Relaxed point defects in Ba2LaBiO6 (P21/c)

Each is one defect in a periodic cell, named by the atoms that it adds and removes. Nearby atoms may have rearranged, and its site needn't be the most stable one. Unless it was free, the lattice is the bulk crystal's, which may come from another functional.

Bi in place of one La atom (Ba16Bi9La7O48, charge +1, atomic moments summing to 0.9 μB), loosely relaxed in r2SCAN:
80
Lattice="-6.2058 6.2196 8.7636 6.2058 6.2196 -8.7636 -6.2759 6.2196 -8.8061" pbc="T T T"
O -0.457 12.503 -15.359
O 1.267 10.81 -13.516
O -1.656 11.113 -12.923
Ba -0.076 9.416 -10.987
Ba -3.127 12.538 -10.995
O -3.597 9.265 -10.872
O -3.594 15.478 -10.872
O 2.68 9.208 -10.832
O -1.596 7.953 -9.129
O -1.831 10.935 -9.117
La -0.033 6.22 -8.786
Bi -3.166 9.325 -8.811
Bi 3.09 9.314 -8.76
La -6.272 12.439 -8.806
La -0.033 12.435 -8.784
O -4.577 7.656 -8.503
O -4.756 10.671 -8.473
O 1.503 10.676 -8.455
O -4.511 13.975 -8.463
O -4.824 16.972 -8.509
O 1.769 7.705 -8.433
O -2.749 9.328 -6.738
Ba -3.204 6.121 -6.632
Ba 3.079 6.113 -6.591
Ba -6.226 9.197 -6.613
Ba 0.015 9.208 -6.566
Ba -3.203 12.332 -6.611
Ba -6.225 15.46 -6.619
O -0.461 6.292 -6.469
O -6.703 12.518 -6.49
O -0.457 12.521 -6.454
O 1.302 4.587 -4.724
O -4.646 7.555 -4.736
O 1.592 7.56 -4.713
O -4.935 10.811 -4.749
O 1.286 10.818 -4.654
O -4.649 13.783 -4.737
Bi -6.237 6.215 -4.425
Bi -0.016 6.214 -4.391
La -3.139 9.326 -4.403
Bi -6.257 12.438 -4.415
Bi -0.037 12.443 -4.383
La -3.139 15.548 -4.405
O -7.564 7.835 -4.151
O -1.628 4.873 -4.071
O -1.337 7.846 -4.061
O -7.868 11.095 -4.094
O -1.629 11.099 -4.074
O -7.574 14.069 -4.083
O -5.819 6.134 -2.354
O 0.427 6.139 -2.316
Ba -6.284 9.45 -2.253
O -5.812 12.364 -2.338
Ba -0.045 3.197 -2.196
Ba -3.072 6.324 -2.198
Ba -0.046 9.458 -2.185
Ba -9.353 12.544 -2.217
Ba -3.073 12.534 -2.175
O -3.525 9.326 -2.069
O -7.772 7.982 -0.355
O -8.039 10.949 -0.375
O -1.447 1.684 -0.3
O -1.759 4.681 -0.343
O -1.519 7.982 -0.332
O -1.698 10.999 -0.306
Bi -9.364 9.342 -0.047
Bi -3.107 9.331 0.004
Bi 0.001 12.436 0
O -4.444 7.721 0.31
O -4.68 10.701 0.322
O -8.95 9.449 2.024
O -2.677 3.177 2.064
O -2.676 9.391 2.066
Ba -3.153 6.115 2.191
Ba -6.196 9.235 2.19
O -4.616 7.54 4.118
La -3.102 3.109 4.38
La -3.103 9.327 4.382
O -7.545 7.845 4.708
O -5.82 6.151 6.551

La in place of one Ba atom (Ba39Bi20La21O120, charge +1), relaxed in r2SCAN:
200
Lattice="12.4466 -6.2196 -8.7423 6.2058 12.4391 -8.7636 6.2759 12.4391 8.8061" pbc="T T T"
La 18.645 6.217 -17.485
O 18.156 6.314 -15.125
O 14.081 7.547 -13.478
O 19.992 10.809 -13.435
La 15.548 9.355 -13.152
La 15.538 3.117 -13.12
Bi 18.62 6.217 -13.065
O 17.074 11.089 -12.773
O 16.892 5.026 -12.583
O 17.252 7.785 -12.58
O 13.256 6.132 -11.076
O 19.122 12.375 -11.038
Ba 15.591 0.121 -10.918
Ba 12.411 3.192 -10.943
La 15.691 6.478 -10.907
Ba 18.664 9.446 -10.923
Ba 12.411 9.468 -10.93
Ba 15.609 12.602 -10.923
Ba 21.847 12.553 -10.898
O 15.102 2.934 -10.807
O 15.095 9.043 -10.826
O 16.679 4.915 -9.264
O 17.094 7.877 -9.214
O 10.935 1.765 -9.064
O 10.649 4.738 -9.113
O 10.943 7.983 -9.08
O 16.896 10.892 -9.135
O 10.652 10.953 -9.073
O 17.165 14.197 -9.046
O 23.132 17.172 -9.034
La 12.455 6.201 -8.77
Bi 9.329 9.329 -8.751
Bi 15.565 9.296 -8.755
La 12.461 0.006 -8.738
Bi 15.551 3.139 -8.749
La 12.446 12.447 -8.743
La 18.686 12.429 -8.724
Bi 21.811 15.545 -8.712
O 13.96 10.636 -8.468
O 13.953 -1.781 -8.399
O 14.297 1.463 -8.366
O 13.888 4.389 -8.399
O 8.007 7.7 -8.429
O 14.273 7.651 -8.42
O 7.722 10.676 -8.417
O 20.187 10.655 -8.389
O 14.252 13.921 -8.389
O 20.486 13.917 -8.382
O 20.197 16.882 -8.405
O 9.789 -3.038 -6.685
O 9.765 3.192 -6.685
O 16.06 3.312 -6.697
O 9.759 9.405 -6.675
O 16.042 9.358 -6.698
O 9.762 15.603 -6.672
O 16.008 15.644 -6.65
Ba 12.511 -3.202 -6.557
Ba 9.301 -0.1 -6.581
Ba 9.313 6.106 -6.572
Ba 6.262 9.166 -6.591
Ba 9.301 12.328 -6.556
O 22.262 15.63 -6.634
Ba 12.483 2.993 -6.521
Ba 15.522 6.111 -6.538
Ba 12.476 9.202 -6.542
Ba 18.767 9.217 -6.474
Ba 15.534 12.329 -6.537
Ba 12.5 15.441 -6.524
Ba 18.736 15.416 -6.532
Ba 21.746 18.533 -6.544
O 12.022 0.06 -6.417
O 5.78 6.286 -6.445
O 12.045 6.299 -6.439
O 18.261 6.285 -6.397
O 12.026 12.514 -6.426
O 18.257 12.492 -6.407
O 18.249 18.757 -6.366
O 7.543 -1.627 -4.688
O 7.838 1.337 -4.692
O 14.08 1.342 -4.68
O 7.534 4.592 -4.688
O 13.789 4.598 -4.666
O 7.841 7.55 -4.7
O 14.064 7.571 -4.667
O 7.426 10.765 -4.67
O 13.786 10.809 -4.704
O 7.764 13.788 -4.662
O 14.078 13.783 -4.666
O 20.31 13.778 -4.659
O 13.804 17.039 -4.667
O 20.015 17.006 -4.731
O 20.031 10.811 -4.649
Bi 6.224 0.005 -4.366
La 9.34 3.118 -4.364
La 15.59 3.117 -4.357
Bi 6.221 6.227 -4.372
Bi 12.46 6.224 -4.354
La 9.328 9.332 -4.357
Bi 12.465 12.435 -4.352
La 9.341 15.537 -4.354
Bi 12.47 0.001 -4.346
La 15.587 9.324 -4.347
Bi 18.705 12.435 -4.33
La 15.604 15.558 -4.327
Bi 18.76 18.649 -4.301
Bi 12.464 18.651 -4.348
O 4.92 7.881 -4.068
O 4.906 1.628 -4.03
O 11.143 1.623 -4.017
O 4.607 4.895 -4.047
O 10.854 4.883 -4.044
O 17.106 4.872 -3.99
O 17.384 7.84 -4.002
O 11.131 7.852 -4.041
O 10.837 11.106 -4.042
O 17.097 11.091 -4.018
O 11.136 14.055 -4.023
O 17.378 14.055 -4.008
O 10.857 17.305 -4.039
O 17.173 17.315 -3.869
O 17.432 20.252 -3.89
O 6.683 -0.073 -2.296
O 6.65 6.17 -2.296
O 12.888 6.158 -2.275
O 6.682 12.335 -2.27
O 12.9 12.346 -2.279
O 19.144 12.375 -2.255
O 12.877 18.578 -2.274
Ba 3.141 0.104 -2.169
Ba 6.193 3.238 -2.18
Ba 12.443 3.23 -2.164
Ba 9.39 6.334 -2.156
Ba 12.432 9.431 -2.172
Ba 6.192 9.458 -2.2
Ba 12.425 15.649 -2.162
Ba 12.429 21.883 -2.165
O 2.674 3.027 -2.052
Ba 15.625 6.327 -2.128
Ba 18.669 9.439 -2.14
Ba 15.634 12.544 -2.131
Ba 9.397 12.553 -2.136
Ba 15.584 18.771 -2.119
O 8.919 3.036 -2.037
O 15.173 3.031 -2.028
O 8.92 9.249 -2.037
O 15.165 9.261 -2.027
O 8.932 15.463 -2.036
O 15.148 15.458 -2.021
O 15.156 21.7 -2.013
O 4.731 1.773 -0.312
O 4.427 4.75 -0.303
O 10.682 4.736 -0.292
O 10.975 7.992 -0.283
O 17.211 7.983 -0.268
O 4.792 8.107 -0.276
O 10.663 10.957 -0.278
O 16.934 10.953 -0.276
O 10.956 14.193 -0.279
O 10.674 17.164 -0.285
O 10.972 20.424 -0.283
Bi 3.119 3.105 0.016
Bi 9.358 3.115 0.038
La 6.232 6.235 0.019
Bi 9.36 9.318 0.038
Bi 15.608 9.331 0.048
La 6.237 12.408 0.044
La 12.481 12.431 0.046
Bi 9.354 15.539 0.039
Bi 15.603 15.547 0.047
La 12.476 18.642 0.045
La 12.478 6.22 0.056
O 7.743 4.453 0.347
O 1.797 1.477 0.366
O 8.058 7.681 0.37
O 14.276 7.712 0.378
O 7.72 10.632 0.357
O 14 10.668 0.384
O 8.006 13.92 0.36
O 14.275 13.925 0.383
O 13.999 16.89 0.366
O 9.796 9.39 2.117
O 9.786 15.606 2.112
Ba 3.096 6.072 2.208
Ba 9.327 6.108 2.208
Ba 12.531 9.215 2.247
Ba 9.333 12.316 2.226
Ba 12.526 15.434 2.25
Ba 9.332 18.541 2.218
O 5.828 6.286 2.342
Ba 6.316 9.184 2.271
O 12.056 12.511 2.368
O 7.879 7.55 4.114
O 7.599 10.811 4.108
O 7.866 13.774 4.1
La 9.403 9.316 4.443
Bi 6.261 12.432 4.427
La 9.384 15.547 4.438
O 4.939 7.845 4.718
O 10.899 11.094 4.763
O 6.695 12.367 6.507
